Relaxed crystal structures

CaCl2 (Pnnm), relaxed in HSE06:
{"group": "Pnnm", "cell": {"a": 6.347, "b": 6.496, "c": 4.186}, "sites": [["Ca", "2a", 0, 0, 0], ["Cl", "4g", 0.2885, 0.3189, 0]]}

CaCl2 (P42/mnm), relaxed in HSE06:
{"group": "P4_2/mnm", "cell": {"a": 6.428, "c": 4.194}, "sites": [["Ca", "2a", 0, 0, 0], ["Cl", "4f", 0.3039, 0.3039, 0]]}

CaCl2 (Pbcn), relaxed in HSE06:
{"group": "Pbcn", "cell": {"a": 6.321, "b": 7.697, "c": 6.97}, "sites": [["Ca", "4c", 0, 0.1533, 0.25], ["Cl", "8d", 0.2659, 0.3902, 0.4208]]}

CaCl2 (I41/amd), relaxed in HSE06:
{"group": "I4_1/amd", "origin": 1, "cell": {"a": 5.418, "c": 12.913}, "sites": [["Ca", "4a", 0, 0, 0], ["Cl", "8e", 0, 0, 0.2135]]}

CaCl2 (Pnma), relaxed in HSE06:
{"group": "Pnma", "cell": {"a": 7.157, "b": 4.472, "c": 8.982}, "sites": [["Ca", "4c", 0.2385, 0.25, 0.0893], ["Cl", "4c", 0.1365, 0.25, 0.4084], ["Cl", "4c", -0.0034, 0.25, 0.848]]}

CaCl2 (I-42d), relaxed in HSE06:
{"group": "I-42d", "cell": {"a": 7.561, "c": 8.011}, "sites": [["Ca", "4a", 0, 0, 0], ["Cl", "8d", 0.2028, 0.25, 0.125]]}

CaCl2 (I4/m), relaxed in HSE06:
{"group": "I4/m", "cell": {"a": 14.166, "c": 4.156}, "sites": [["Ca", "8h", 0.3467, 0.1686, 0], ["Cl", "8h", 0.155, 0.204, 0], ["Cl", "8h", 0.541, 0.163, 0]]}

CaCl2 (Fd-3m), relaxed in LDA:
{"group": "Fd-3m", "origin": 2, "cell": {"a": 11.088}, "sites": [["Ca", "16d", 0.5, 0.5, 0.5], ["Cl", "32e", 0.2585, 0.2585, 0.2585]]}

CaCl2 (C2/m), relaxed in HSE06:
{"group": "C2/m", "cell": {"a": 17.236, "b": 5.422, "c": 8.956, "beta": 105.82}, "sites": [["Ca", "4i", 0.2052, 0, 0.2998], ["Ca", "4i", 0.1023, 0, 0.697], ["Cl", "4i", 0.1405, 0, 0.002], ["Cl", "4i", 0.2597, 0, 0.6399], ["Cl", "4i", 0.0619, 0, 0.3733], ["Cl", "4i", 0.3656, 0, 0.3093]]}

CaCl2 (Cmmm), relaxed in HSE06:
{"group": "Cmmm", "cell": {"a": 18.396, "b": 5.355, "c": 5.503}, "sites": [["Ca", "2a", 0, 0, 0], ["Ca", "4h", 0.1626, 0, 0.5], ["Cl", "2d", 0, 0, 0.5], ["Cl", "4g", 0.1477, 0, 0], ["Cl", "2b", 0.5, 0, 0], ["Cl", "4h", 0.3117, 0, 0.5]]}
